Relaxed structures from a DFT study of interstitial H in amorphous In-Ga-Zn oxide (In:Ga:Zn = 5:1:6)

They can include metastable forms and reference structures, such as a clean host or a free molecule. Learned potentials proposed many of the starting structures, and made any amorphous part.

A periodic cell (Ga6HIn30O90Zn36, charge +1), relaxed in r2SCAN:
163
Lattice="12.7649 0 0 0 12.7649 0 0 0 12.7649" pbc="T T T"
Zn 3.246 6.584 0.137
O 7.353 10.152 0.1
O 3.007 4.361 0.249
Zn 7.221 8.126 0.195
Ga 1.872 0.025 0.299
O 8.639 6.827 0.51
Zn 10.326 7.765 0.488
O 9.259 12.51 0.483
O 5.611 2.812 0.656
O 5.134 6.53 0.728
Zn 3.651 2.647 0.822
Zn 5.909 4.729 0.803
Zn 8.964 2.389 0.911
O 0.024 4.767 1.021
O 10.993 1.992 1.14
O 9.613 4.287 1.052
Ga 11.343 3.783 1.55
O 10.101 9.493 1.567
O 5.662 12.674 1.634
O 2.131 6.569 1.747
O 4.091 9.946 1.809
In 6.105 10.574 1.775
In 0.15 7.04 1.906
O 0.588 9.281 1.86
O 11.743 12.252 1.914
Zn 1.921 4.499 1.95
O 6.788 8.533 2.131
O 1.884 12.302 2.053
Zn 6.137 1.812 2.238
O 10.877 6.661 2.311
O 8.051 1.595 2.394
In 8.901 5.795 2.404
Ga 5.795 7.01 2.382
Zn 8.709 12.501 2.429
O 6.84 5.434 2.503
O 2.705 2.741 2.654
In 11.762 10.429 2.803
Zn 8.625 9.156 2.895
In 2.357 10.301 2.893
In 11.566 1.155 3.13
O 7.738 10.946 3.197
O 11.688 3.296 3.32
In 2.329 0.874 3.515
Zn 2.859 6.874 3.506
H 4.354 11.915 3.528
O 5.861 2.989 3.827
O 4.78 6.928 3.844
O 8.931 4.115 3.926
O 8.751 7.468 3.933
O 2.188 5.117 4.045
O 9.796 0.486 4.082
O 0.243 7.31 4.106
O 3.574 11.699 4.066
Zn 8.559 2.111 4.211
O 0.684 10.644 4.193
Zn 6.96 4.573 4.306
In 10.875 7.449 4.294
O 2.734 8.69 4.347
O 10.782 9.576 4.379
O 0.425 0.971 4.53
Ga 10.594 3.947 4.681
In 3.127 3.5 4.933
O 3.577 1.403 5.116
O 11.361 5.511 5.137
Zn 0.909 8.852 5.061
Zn 7.31 11.019 5.143
Zn 0.641 5.424 5.218
In 4.55 8.327 5.361
In 5.71 1.778 5.492
Zn 0.49 12.001 5.542
O 6.018 12.425 5.588
O 6.532 9.088 5.774
O 10.732 2.609 5.921
O 7.268 5.72 5.891
Zn 9.816 12.684 5.93
O 7.718 2.083 5.972
In 8.099 7.639 6.01
Zn 12.661 2.168 6.058
O 1.311 3.494 6.05
In 4.038 12.096 6.131
O 8.86 10.919 6.319
O 10.196 7.871 6.402
O 4.699 3.463 6.494
In 10.903 9.923 6.484
O 11.591 11.981 6.468
O 4.271 6.659 6.575
Zn 5.601 5.248 6.732
O 4.097 9.998 6.734
O 1.996 11.971 6.777
O 0.353 9.209 6.902
Zn 11.19 6.271 6.971
O 0.355 5.815 7.212
Zn 10.598 3.297 7.782
In 2.244 9.94 7.809
O 9.995 5.164 7.866
In 5.942 9.527 7.857
O 9.474 0.22 7.968
O 4.186 0.528 7.957
In 8.034 1.691 7.962
O 12.308 2.513 8.136
In 1.087 3.976 8.135
Zn 0.374 7.549 8.054
O 7.965 8.882 8.259
Ga 2.278 0.167 8.425
Zn 8.149 4.9 8.376
Zn 11.415 12.432 8.432
In 4.239 2.753 8.505
In 3.719 6.617 8.541
In 8.613 11.034 8.517
O 6.265 5.034 8.574
O 10.696 10.469 8.588
O 2.985 4.636 8.666
O 2.131 8.008 8.695
O 2.156 1.954 8.884
O 6.299 1.921 9.002
O 9.034 3.135 8.996
O 4.864 8.315 9.02
O 6.455 11.207 8.983
Zn 5.54 0.109 9.332
O 11.657 7.333 9.297
O 2.742 11.303 9.299
O 0.389 12.616 9.256
Zn 10.379 5.961 9.64
Zn 8.259 8.144 10.028
O 8.468 6.18 10.067
In 11.25 9.214 10.116
In 0.252 1.793 10.199
O 0.762 3.848 10.431
In 6.309 5.958 10.45
O 0.512 9.437 10.533
Zn 1.202 11.302 10.469
O 4.428 3.103 10.557
O 4.253 6.188 10.609
Zn 1.765 7.954 10.632
Zn 9.935 2.858 10.72
O 8.533 11.414 10.654
O 11.032 1.303 10.783
In 2.869 4.458 10.905
Zn 4.687 8.292 10.92
O 6.594 8.022 11.145
Zn 6.639 10.764 11.071
O 10.666 4.74 11.168
O 6.191 0.517 11.314
In 6.328 2.674 11.281
O 9.65 8.71 11.318
O 1.655 6.214 11.37
Zn 8.262 0.319 11.589
In 12.605 5.368 11.735
O 8.396 2.221 11.808
O 7 4.632 11.878
O 11.444 10.914 11.942
O 4.916 11.045 11.933
O 3.123 8.409 11.969
Zn 8.898 5.274 12.063
O 0.577 0.906 12.173
O 1.781 11.067 12.341
In 9.405 10.508 12.52
In 0.193 9.629 12.641
In 11.359 0.271 12.651
O 3.44 0.911 12.71
O 12.182 7.542 12.662
Zn 3.471 10.099 12.749
Ga 5.017 12.747 12.655

A periodic cell (Ga6HIn30O90Zn36, charge +1), relaxed in HSE06:
163
Lattice="12.7649 0 0 0 12.7649 0 0 0 12.7649" pbc="T T T"
Zn 3.222 6.566 0.149
O 7.381 10.156 0.099
O 2.985 4.354 0.22
Zn 7.247 8.134 0.193
Ga 1.877 0.007 0.302
O 8.667 6.835 0.507
Zn 10.352 7.779 0.488
O 9.275 12.515 0.482
O 5.595 2.811 0.646
O 5.102 6.508 0.747
Zn 3.634 2.642 0.802
Zn 5.91 4.728 0.792
Zn 8.982 2.387 0.903
O 9.627 4.287 1.046
O 0.023 4.741 1.031
O 11.004 1.989 1.166
Ga 11.342 3.776 1.57
O 10.118 9.51 1.56
O 5.671 12.665 1.615
In 6.102 10.577 1.748
O 2.117 6.538 1.773
O 4.088 9.983 1.811
Zn 1.914 4.481 1.95
In 0.16 7.062 1.912
O 0.594 9.294 1.86
O 11.726 12.26 1.95
O 6.769 8.538 2.107
O 1.889 12.313 2.059
Zn 6.15 1.797 2.211
O 10.897 6.652 2.312
O 8.06 1.593 2.377
In 8.917 5.793 2.38
Ga 5.791 7.01 2.373
Zn 8.713 12.504 2.429
O 6.858 5.448 2.477
O 2.68 2.736 2.623
Zn 8.614 9.168 2.838
In 11.781 10.434 2.806
In 2.371 10.316 2.905
In 11.554 1.159 3.155
O 7.723 10.943 3.186
O 11.684 3.294 3.335
In 2.311 0.896 3.508
Zn 2.869 6.86 3.524
H 4.343 11.933 3.553
O 5.917 2.946 3.823
O 4.793 6.959 3.844
O 8.945 4.122 3.913
O 8.766 7.475 3.867
O 9.786 0.506 4.09
O 2.204 5.11 4.096
O 0.244 7.309 4.104
O 3.558 11.725 4.076
Zn 8.533 2.123 4.201
O 0.699 10.652 4.18
Zn 6.959 4.56 4.256
In 10.883 7.448 4.278
O 2.746 8.695 4.351
O 10.833 9.561 4.382
O 0.42 0.972 4.535
Ga 10.594 3.963 4.687
In 3.099 3.501 4.999
Zn 0.908 8.863 5.046
O 3.568 1.432 5.091
O 11.344 5.532 5.149
Zn 7.297 11.029 5.136
Zn 0.634 5.444 5.239
In 4.541 8.315 5.386
In 5.699 1.772 5.488
Zn 0.487 11.991 5.542
O 5.984 12.425 5.565
O 7.226 5.718 5.821
O 6.533 9.052 5.806
O 10.736 2.632 5.927
In 8.07 7.595 5.881
Zn 9.801 12.687 5.936
O 7.704 2.038 5.977
Zn 12.655 2.174 6.066
O 1.299 3.494 6.085
In 4.029 12.084 6.135
O 8.843 10.929 6.315
O 10.125 7.876 6.359
O 11.574 11.96 6.449
O 4.698 3.448 6.506
In 10.849 9.92 6.472
O 4.262 6.648 6.584
Zn 5.609 5.245 6.747
O 4.111 9.994 6.747
O 1.998 11.968 6.776
O 0.381 9.216 6.895
Zn 11.156 6.306 6.985
O 0.337 5.815 7.225
Zn 10.607 3.303 7.785
In 2.255 9.933 7.803
O 4.173 0.522 7.944
O 10.011 5.162 7.894
In 5.968 9.517 7.883
O 9.455 0.219 7.976
In 8.028 1.695 7.961
Zn 0.4 7.558 8.035
O 12.315 2.522 8.157
In 1.073 3.986 8.153
Ga 2.268 0.153 8.425
Zn 8.185 4.893 8.443
O 7.973 8.964 8.358
Zn 11.419 12.406 8.406
In 4.214 2.728 8.503
In 3.711 6.615 8.54
In 8.608 11.048 8.532
O 6.309 5.079 8.569
O 10.691 10.471 8.57
O 2.974 4.63 8.66
O 2.143 8.014 8.71
O 2.158 1.934 8.89
O 6.295 1.919 8.988
O 9.042 3.116 8.993
O 4.88 8.294 9.012
O 6.446 11.222 8.979
O 11.601 7.38 9.186
Zn 5.539 0.116 9.315
O 2.712 11.289 9.292
O 0.378 12.618 9.256
Zn 10.409 5.97 9.661
O 8.492 6.181 10.108
Zn 8.265 8.146 10.072
In 11.247 9.214 10.082
In 0.255 1.78 10.205
O 0.782 3.82 10.442
In 6.309 5.956 10.448
O 4.436 3.108 10.535
O 0.483 9.426 10.55
Zn 1.18 11.292 10.472
O 4.256 6.173 10.585
Zn 1.755 7.953 10.646
Zn 9.937 2.858 10.724
O 8.538 11.43 10.659
O 11.054 1.329 10.829
In 2.881 4.457 10.888
Zn 4.684 8.263 10.911
Zn 6.651 10.791 11.072
O 10.7 4.749 11.174
O 6.588 7.986 11.164
O 6.187 0.52 11.315
In 6.316 2.669 11.287
O 1.638 6.197 11.348
O 9.69 8.732 11.327
Zn 8.265 0.329 11.603
O 8.386 2.233 11.804
In 12.639 5.301 11.766
O 6.991 4.626 11.862
O 3.127 8.39 11.972
O 11.458 10.944 11.968
O 4.933 11.031 11.953
Zn 8.898 5.285 12.054
O 0.587 0.885 12.173
O 1.776 11.053 12.345
In 9.425 10.528 12.512
In 0.173 9.636 12.648
Ga 5.014 12.741 12.648
In 11.376 0.281 12.676
O 3.438 0.893 12.703
O 12.21 7.551 12.684
Zn 3.468 10.085 12.745

A periodic cell (Ga6In30O90Zn36), relaxed in r2SCAN:
162
Lattice="12.7649 0 0 0 12.7649 0 0 0 12.7649" pbc="T T T"
Zn 3.256 6.569 0.095
O 7.317 10.168 0.103
O 3.015 4.323 0.219
Zn 7.209 8.148 0.199
Ga 1.864 0 0.264
O 9.251 12.506 0.416
O 8.62 6.817 0.484
Zn 10.318 7.745 0.453
O 5.62 2.805 0.612
O 5.14 6.522 0.705
Zn 3.668 2.609 0.812
Zn 5.911 4.718 0.77
Zn 8.985 2.363 0.857
O 9.619 4.27 1.01
O 0.03 4.744 0.989
O 11.018 1.974 1.106
Ga 11.348 3.763 1.52
O 10.079 9.464 1.526
O 5.756 12.675 1.479
O 2.134 6.539 1.702
O 0.582 9.246 1.826
O 4.088 9.931 1.765
In 6.077 10.606 1.83
Zn 1.934 4.462 1.921
In 0.155 7.023 1.868
O 11.612 12.213 1.896
O 1.742 12.297 2.004
O 6.779 8.539 2.138
Zn 6.164 1.765 2.173
O 8.083 1.572 2.34
O 10.878 6.637 2.273
In 8.9 5.774 2.369
Ga 5.802 7 2.363
Zn 8.77 12.486 2.388
O 6.838 5.415 2.477
O 2.734 2.692 2.633
In 11.759 10.385 2.763
Zn 8.631 9.154 2.895
In 2.402 10.361 2.93
In 11.617 1.128 3.104
O 7.757 10.955 3.186
O 11.698 3.278 3.289
In 2.458 0.772 3.483
Zn 2.858 6.855 3.459
O 5.935 2.923 3.783
O 4.777 6.9 3.816
O 8.942 4.102 3.885
O 8.745 7.436 3.902
O 2.18 5.092 3.997
O 9.815 0.497 4.057
O 0.236 7.272 4.074
O 3.431 11.747 4.073
Zn 8.542 2.095 4.16
O 0.621 10.582 4.166
Zn 6.97 4.54 4.277
In 10.869 7.417 4.26
O 2.729 8.656 4.314
O 10.72 9.543 4.321
O 0.47 0.96 4.495
Ga 10.597 3.918 4.648
In 3.105 3.476 4.904
Zn 0.91 8.815 5.024
O 3.6 1.44 5.141
O 11.353 5.485 5.114
Zn 7.305 11.031 5.126
Zn 0.634 5.404 5.185
In 4.54 8.305 5.332
In 5.711 1.755 5.477
Zn 0.523 11.986 5.477
O 6.53 9.069 5.735
O 6.051 12.412 5.681
O 7.727 2.099 5.933
O 10.746 2.595 5.898
O 7.272 5.702 5.855
Zn 9.831 12.666 5.889
Zn 12.674 2.138 6.016
O 1.293 3.5 6.024
In 8.097 7.624 5.98
In 4.012 12.052 6.01
O 8.873 10.897 6.283
O 10.198 7.85 6.37
In 10.911 9.903 6.43
O 11.605 11.954 6.414
O 4.708 3.477 6.461
O 4.257 6.637 6.543
Zn 5.605 5.241 6.7
O 4.091 9.959 6.713
O 1.969 11.934 6.774
Zn 11.191 6.255 6.945
O 0.341 9.172 6.866
O 0.352 5.807 7.191
Zn 10.597 3.284 7.75
O 9.994 5.152 7.846
In 5.936 9.517 7.812
In 2.228 9.935 7.766
O 9.483 0.2 7.929
O 4.174 0.5 7.901
In 8.037 1.667 7.912
Zn 0.377 7.537 8.039
O 12.305 2.494 8.108
In 1.077 3.962 8.11
O 7.966 8.859 8.216
Ga 2.295 0.14 8.388
Zn 8.146 4.883 8.36
Zn 11.43 12.396 8.372
In 4.228 2.722 8.451
O 6.267 5.05 8.55
In 3.722 6.59 8.514
O 10.698 10.445 8.546
In 8.615 11.013 8.474
O 2.976 4.615 8.641
O 2.147 7.999 8.666
O 2.148 1.93 8.847
O 6.292 1.911 8.93
O 6.465 11.182 8.939
O 9.027 3.115 8.956
O 4.938 8.237 8.986
O 0.382 12.591 9.227
Zn 5.539 0.085 9.253
O 11.656 7.328 9.279
O 2.745 11.276 9.273
Zn 10.377 5.959 9.614
O 8.467 6.178 10.045
Zn 8.252 8.141 9.994
In 11.244 9.214 10.098
In 0.244 1.767 10.158
O 0.755 3.825 10.403
In 6.302 5.98 10.422
Zn 1.205 11.283 10.434
O 4.418 3.07 10.508
O 0.51 9.414 10.503
O 4.244 6.168 10.594
Zn 1.767 7.934 10.601
O 8.526 11.378 10.618
Zn 9.929 2.846 10.682
O 11.024 1.294 10.755
In 2.868 4.428 10.877
Zn 4.685 8.31 10.875
Zn 6.635 10.718 11.038
O 10.659 4.727 11.134
O 6.596 8.04 11.136
O 6.186 0.507 11.223
In 6.32 2.666 11.235
O 1.653 6.192 11.336
O 9.639 8.695 11.29
Zn 8.235 0.297 11.54
In 12.6 5.352 11.706
O 8.385 2.206 11.761
O 6.992 4.627 11.833
O 4.868 11.025 11.787
O 3.128 8.394 11.932
O 11.433 10.88 11.913
Zn 8.888 5.269 12.029
O 0.57 0.869 12.119
O 1.783 11.043 12.298
In 9.38 10.492 12.498
In 11.352 0.247 12.613
O 12.172 7.511 12.621
In 0.201 9.609 12.613
Ga 5.017 12.704 12.553
O 3.443 0.873 12.689
Zn 3.476 10.087 12.722

A periodic cell (Ga6HIn30O90Zn36, charge -1), relaxed in r2SCAN:
163
Lattice="12.7649 0 0 0 12.7649 0 0 0 12.7649" pbc="T T T"
Ga 4.998 12.675 0.133
O 3.418 0.886 0.228
Zn 3.176 6.633 0.184
Ga 1.845 12.661 0.244
O 2.924 4.464 0.256
Zn 7.232 8.446 0.398
O 8.543 6.946 0.537
Zn 10.29 7.806 0.465
O 7.315 10.485 0.484
O 9.391 12.605 0.467
Zn 5.856 4.899 0.644
Zn 3.615 2.762 0.716
O 5.107 6.692 0.699
Zn 9.053 2.445 0.761
O 5.537 2.999 0.788
O 0.01 4.851 0.922
O 9.606 4.38 0.982
O 11.068 2.093 1.147
Ga 11.341 3.897 1.534
O 10.105 9.501 1.56
O 4.037 10.007 1.744
O 2.139 6.658 1.811
O 0.541 9.289 1.78
In 0.141 7.065 1.857
Zn 1.877 4.551 1.958
O 1.863 12.184 2.015
O 11.659 12.325 2.014
O 5.272 12.749 2.04
O 8.108 1.564 2.136
Zn 6.218 1.814 2.141
O 10.889 6.667 2.306
O 6.816 8.537 2.337
In 6.021 10.581 2.338
O 6.797 5.424 2.418
In 8.874 5.857 2.384
Ga 5.771 7.029 2.397
Zn 8.83 12.514 2.393
O 2.794 2.636 2.617
In 3.325 0.588 2.849
In 11.738 10.444 2.772
In 2.3 10.198 2.872
Zn 8.749 9.225 3.102
In 11.61 1.257 3.187
O 11.699 3.432 3.309
O 7.94 11.05 3.315
Zn 2.82 6.793 3.657
O 8.921 4.154 3.883
O 4.764 6.859 3.863
Zn 8.412 2.185 3.997
O 6.417 2.611 3.974
O 2.074 4.978 3.955
O 8.793 7.338 4.007
O 9.716 0.711 4.134
Zn 6.874 4.5 4.13
O 0.263 7.278 4.108
H 3.134 11.56 4.082
O 0.596 10.542 4.191
In 10.921 7.433 4.317
O 10.609 9.58 4.274
O 2.751 8.68 4.363
O 5.441 10.406 4.421
O 0.368 1.038 4.589
Ga 10.564 3.989 4.665
O 3.835 1.124 4.79
In 2.813 3.108 4.751
Zn 0.94 8.801 5.109
Zn 0.592 5.358 5.228
In 4.744 8.474 5.239
Zn 7.214 11.009 5.225
O 11.319 5.516 5.254
Zn 0.582 12.059 5.397
In 4.183 11.767 5.646
In 5.69 1.776 5.763
O 6.956 5.498 5.757
O 10.684 2.666 5.91
Zn 9.782 12.762 5.932
O 1.216 3.469 6.04
Zn 12.598 2.084 6.09
In 8.261 7.217 6.13
O 6.727 8.598 6.092
O 6.115 12.506 6.145
O 4.392 3.442 6.221
Zn 5.121 5.252 6.345
O 10.345 7.924 6.379
In 10.775 9.982 6.399
O 8.812 11.028 6.369
O 11.592 11.965 6.356
O 4.032 6.794 6.477
O 7.554 2.48 6.575
O 2.15 11.949 6.622
O 0.441 9.179 6.943
O 4.25 9.894 6.898
Zn 11.101 6.233 7.126
Zn 7.718 4.348 7.22
O 0.316 5.772 7.255
O 9.186 5.687 7.44
O 4.175 0.874 7.724
In 2.306 9.988 7.71
Zn 10.554 3.039 7.755
O 9.548 0.296 8.03
Zn 0.447 7.523 8.048
In 6.131 9.266 7.988
O 12.309 2.455 8.096
In 1.088 3.936 8.124
Ga 2.388 0.233 8.236
O 5.954 4.499 8.273
Zn 11.491 12.351 8.331
In 8.08 1.688 8.426
In 4.333 2.884 8.544
In 3.717 6.613 8.495
O 8.202 8.996 8.537
O 10.729 10.479 8.553
In 8.623 11.081 8.608
Zn 5.52 12.643 8.571
O 2.968 4.648 8.661
O 2.234 8.066 8.722
O 2.118 1.962 8.872
O 9.186 3.388 8.959
O 5.488 7.628 9.047
O 6.424 11.092 8.979
O 11.481 7.102 9.111
O 2.804 11.397 9.182
O 0.414 12.591 9.165
Zn 9.836 5.78 9.347
O 6.305 1.58 9.372
In 11.146 9.002 9.915
In 6.309 5.634 9.967
In 0.306 1.746 10.158
O 8.244 6.337 10.253
Zn 8.153 8.26 10.294
Zn 1.225 11.251 10.32
O 0.712 3.865 10.392
O 0.392 9.39 10.427
O 4.346 3.064 10.642
O 4.322 6.029 10.615
Zn 1.791 8.03 10.628
Zn 10.049 3.006 10.749
O 8.44 11.456 10.738
O 11.104 1.436 10.82
In 2.795 4.482 10.899
O 10.549 4.917 11.03
Zn 4.907 7.895 11.071
Zn 6.577 10.744 11.249
O 1.601 6.26 11.299
In 6.253 2.598 11.429
O 6.582 8.707 11.358
O 9.728 8.788 11.401
In 12.495 5.479 11.593
Zn 8.268 0.371 11.693
O 8.465 2.314 11.661
O 6.882 4.625 11.742
O 4.799 11.235 11.83
O 3.227 8.365 11.867
Zn 8.742 5.405 12.039
O 11.445 11.045 12.024
O 0.641 0.9 12.144
O 6.423 0.686 12.17
O 1.779 10.983 12.2
In 0.092 9.651 12.549
O 12.147 7.55 12.611
Zn 3.556 10.057 12.649
In 9.389 10.596 12.576
In 11.415 0.35 12.677

A periodic cell (Ga6HIn30O90Zn36, charge -1), relaxed in HSE06:
163
Lattice="12.7649 0 0 0 12.7649 0 0 0 12.7649" pbc="T T T"
O 3.409 0.891 0.213
O 2.914 4.461 0.242
Zn 3.182 6.627 0.191
Ga 1.844 12.664 0.249
Ga 4.982 12.681 0.15
Zn 7.247 8.434 0.403
O 8.569 6.941 0.529
Zn 10.307 7.819 0.457
O 7.334 10.473 0.494
O 9.403 12.601 0.458
Zn 5.87 4.903 0.646
Zn 3.612 2.766 0.73
O 5.102 6.681 0.725
Zn 9.066 2.446 0.764
O 5.529 3.011 0.797
O 0.003 4.834 0.923
O 9.628 4.378 0.986
O 11.075 2.079 1.167
Ga 11.348 3.877 1.546
O 10.117 9.514 1.543
O 4.034 10.034 1.729
O 2.12 6.649 1.806
O 0.542 9.307 1.769
In 0.141 7.092 1.857
Zn 1.864 4.551 1.951
O 1.882 12.193 2.019
O 11.649 12.323 2.029
O 8.108 1.56 2.129
Zn 6.22 1.803 2.131
O 5.245 12.752 2.052
O 10.901 6.679 2.302
O 6.815 8.53 2.33
In 6.011 10.563 2.338
O 6.825 5.431 2.415
In 8.896 5.856 2.368
Ga 5.785 7.019 2.408
Zn 8.833 12.514 2.38
O 2.784 2.642 2.619
In 11.751 10.448 2.77
In 3.317 0.604 2.865
In 2.308 10.204 2.863
Zn 8.756 9.231 3.072
In 11.598 1.243 3.203
O 11.698 3.415 3.317
O 7.927 11.05 3.29
Zn 2.833 6.792 3.639
O 8.937 4.151 3.869
O 4.775 6.85 3.867
Zn 8.412 2.184 3.978
O 6.421 2.601 3.975
O 2.077 4.981 3.959
O 8.803 7.323 3.987
O 9.71 0.712 4.142
Zn 6.894 4.485 4.113
O 0.251 7.301 4.097
H 3.146 11.568 4.082
O 10.606 9.581 4.249
O 0.611 10.547 4.173
In 10.921 7.44 4.302
O 2.769 8.682 4.335
O 5.445 10.354 4.409
O 0.325 1.018 4.615
Ga 10.57 3.998 4.663
O 3.793 1.155 4.795
In 2.813 3.124 4.752
Zn 0.96 8.812 5.095
Zn 0.597 5.365 5.231
O 11.323 5.528 5.24
In 4.747 8.454 5.246
Zn 7.2 11.066 5.178
Zn 0.579 12.039 5.414
In 4.188 11.738 5.626
In 5.667 1.78 5.752
O 6.965 5.458 5.755
Zn 9.776 0.009 5.947
O 10.677 2.683 5.912
O 1.226 3.477 6.042
O 6.081 12.524 6.019
Zn 12.596 2.115 6.088
In 8.255 7.165 6.088
O 6.714 8.515 6.121
O 4.386 3.442 6.223
O 10.313 7.934 6.344
O 11.567 11.917 6.346
Zn 5.131 5.249 6.353
In 10.661 9.989 6.37
O 8.768 11.044 6.366
O 4.038 6.787 6.493
O 7.51 2.46 6.61
O 2.176 11.955 6.625
O 0.541 9.171 6.943
O 4.264 9.888 6.889
Zn 11.106 6.266 7.107
Zn 7.718 4.331 7.242
O 0.321 5.774 7.255
O 9.199 5.679 7.432
In 2.347 9.985 7.724
O 4.214 0.891 7.779
Zn 10.549 3.04 7.757
O 9.526 0.28 8.04
Zn 0.489 7.526 8.033
In 6.149 9.252 7.981
O 12.31 2.492 8.104
In 1.089 3.944 8.124
Ga 2.409 0.241 8.223
O 5.948 4.497 8.289
Zn 11.494 12.296 8.316
In 8.066 1.669 8.431
In 4.313 2.906 8.537
In 3.725 6.614 8.502
O 10.699 10.459 8.532
O 8.197 9.023 8.56
In 8.6 11.09 8.627
O 2.961 4.655 8.662
O 2.265 8.066 8.753
Zn 5.466 12.654 8.759
O 2.108 1.958 8.853
O 9.165 3.362 8.947
O 6.414 11.087 8.945
O 11.47 7.133 9.058
O 5.484 7.636 9.055
O 2.801 11.411 9.182
O 0.398 12.596 9.164
Zn 9.841 5.824 9.346
O 6.356 1.539 9.461
In 11.15 9.003 9.891
In 6.304 5.626 9.973
In 0.302 1.745 10.148
O 8.232 6.337 10.244
Zn 8.148 8.262 10.305
Zn 1.215 11.263 10.321
O 0.733 3.849 10.399
O 0.379 9.393 10.435
O 4.36 3.078 10.622
O 4.328 6.025 10.609
Zn 1.782 8.023 10.646
Zn 10.029 3.011 10.739
O 8.418 11.462 10.748
O 11.121 1.469 10.844
In 2.802 4.482 10.896
O 10.567 4.931 11.016
Zn 4.897 7.901 11.05
O 1.587 6.244 11.284
Zn 6.586 10.72 11.296
In 6.25 2.6 11.446
O 6.578 8.695 11.374
O 9.748 8.805 11.383
In 12.511 5.436 11.614
Zn 8.242 0.374 11.72
O 8.462 2.32 11.675
O 6.883 4.622 11.737
O 4.806 11.255 11.828
O 3.229 8.361 11.875
Zn 8.749 5.405 12.027
O 11.451 11.061 12.035
O 0.638 0.881 12.134
O 6.416 0.713 12.236
O 1.772 10.988 12.203
In 0.081 9.663 12.546
O 12.167 7.558 12.62
Zn 3.551 10.067 12.631
In 9.403 10.604 12.563
In 11.418 0.36 12.678

A periodic cell (Ga6In30O90Zn36), relaxed in r2SCAN:
162
Lattice="12.7649 0 0 0 12.7649 0 0 0 12.7649" pbc="T T T"
Ga 5.032 12.692 0.102
Zn 3.159 6.656 0.196
O 3.433 0.877 0.334
O 2.916 4.477 0.262
Zn 7.235 8.477 0.414
Ga 1.843 12.638 0.374
Zn 10.284 7.823 0.492
O 7.311 10.512 0.501
O 9.408 12.604 0.536
Zn 5.877 4.929 0.621
O 8.533 6.967 0.555
Zn 3.633 2.788 0.659
O 5.556 3.014 0.74
O 5.101 6.71 0.684
Zn 9.076 2.465 0.783
O 0.016 4.867 0.943
O 9.61 4.404 0.996
O 11.077 2.107 1.16
Ga 11.342 3.915 1.553
O 10.107 9.534 1.593
O 4.044 9.973 1.722
O 2.143 6.69 1.833
O 0.528 9.277 1.798
In 0.131 7.051 1.875
Zn 1.898 4.582 1.968
O 11.852 12.351 1.988
O 5.391 12.761 1.99
Zn 6.262 1.899 2.114
O 8.13 1.596 2.172
O 2.039 12.137 2.158
O 10.875 6.69 2.321
O 6.783 5.45 2.416
In 8.865 5.877 2.399
Ga 5.752 7.054 2.389
O 6.788 8.571 2.356
In 5.988 10.6 2.366
Zn 8.757 12.52 2.439
O 2.905 2.667 2.66
In 3.5 0.657 2.781
In 2.307 10.091 2.824
In 11.763 10.483 2.788
Zn 8.739 9.239 3.105
In 11.612 1.269 3.182
O 11.685 3.445 3.327
O 7.879 11.034 3.379
Zn 2.82 6.781 3.693
O 6.385 2.661 3.945
O 8.904 4.178 3.908
O 4.756 6.92 3.864
Zn 8.42 2.21 4.047
O 2.055 4.974 3.961
O 8.785 7.388 4.015
O 9.726 0.695 4.13
Zn 6.863 4.551 4.145
O 0.261 7.286 4.123
O 0.689 10.574 4.183
In 10.915 7.463 4.327
O 10.678 9.619 4.305
O 2.728 8.685 4.389
O 5.133 10.564 4.402
O 0.374 1.073 4.591
Ga 10.552 4.003 4.684
O 3.852 0.941 4.796
In 2.784 3.088 4.756
Zn 0.913 8.822 5.117
Zn 0.571 5.366 5.233
In 4.712 8.532 5.248
O 11.303 5.538 5.253
Zn 7.226 10.993 5.282
Zn 0.594 12.093 5.381
In 5.733 1.767 5.714
O 6.933 5.578 5.761
O 10.68 2.681 5.933
In 4.255 11.849 5.914
Zn 9.81 12.747 5.933
O 6.739 8.799 6.018
Zn 12.587 2.091 6.101
O 1.215 3.472 6.052
In 8.236 7.313 6.141
O 4.382 3.37 6.214
O 6.257 12.537 6.162
Zn 5.111 5.219 6.373
O 10.334 7.948 6.385
In 10.834 9.992 6.443
O 8.869 11.023 6.399
O 11.634 11.993 6.383
O 7.592 2.537 6.481
O 4.056 6.8 6.471
O 2.152 11.905 6.618
O 0.402 9.177 6.954
O 4.251 9.889 6.976
Zn 11.066 6.24 7.118
Zn 7.735 4.395 7.187
O 0.278 5.758 7.266
O 9.153 5.746 7.456
O 4.172 0.717 7.724
In 2.272 9.96 7.738
Zn 10.573 3.008 7.797
O 9.555 0.323 8.034
In 6.132 9.284 8.009
O 12.331 2.435 8.119
In 1.086 3.943 8.133
Zn 0.416 7.507 8.06
O 5.95 4.488 8.24
Ga 2.349 0.192 8.27
In 8.055 1.701 8.329
Zn 11.509 12.388 8.355
In 4.309 2.841 8.535
In 3.727 6.619 8.489
O 8.2 9.001 8.522
O 2.977 4.647 8.646
O 10.753 10.512 8.59
In 8.645 11.096 8.621
O 2.212 8.038 8.715
Zn 5.502 12.655 8.783
O 2.166 1.954 8.854
O 9.167 3.375 8.951
O 5.524 7.609 9.024
O 6.44 11.092 9.033
O 11.476 7.132 9.132
O 2.776 11.358 9.212
O 0.445 12.611 9.199
O 6.277 1.649 9.301
Zn 9.854 5.817 9.357
In 6.34 5.646 9.918
In 11.158 9.03 9.951
In 0.345 1.758 10.204
O 8.262 6.359 10.264
Zn 8.162 8.278 10.294
O 0.738 3.864 10.402
Zn 1.23 11.268 10.393
O 0.412 9.404 10.455
O 4.329 3.039 10.648
O 4.345 6.024 10.592
Zn 1.796 8.029 10.629
Zn 10.043 3 10.739
O 8.469 11.475 10.758
O 11.142 1.451 10.851
In 2.815 4.501 10.89
O 10.56 4.914 11.026
Zn 4.937 7.856 11.109
O 1.607 6.264 11.315
Zn 6.592 10.751 11.255
In 6.278 2.631 11.391
O 6.589 8.719 11.364
O 9.726 8.801 11.421
In 12.498 5.481 11.607
Zn 8.298 0.381 11.733
O 8.479 2.321 11.69
O 6.891 4.647 11.714
O 4.793 11.256 11.805
O 3.24 8.367 11.854
O 6.408 0.68 12.028
Zn 8.755 5.428 12.044
O 11.448 11.049 12.028
O 0.685 0.882 12.206
O 1.773 10.986 12.286
O 12.139 7.551 12.628
In 0.078 9.641 12.569
Zn 3.572 10.062 12.618
In 9.392 10.608 12.594
In 11.433 0.355 12.696
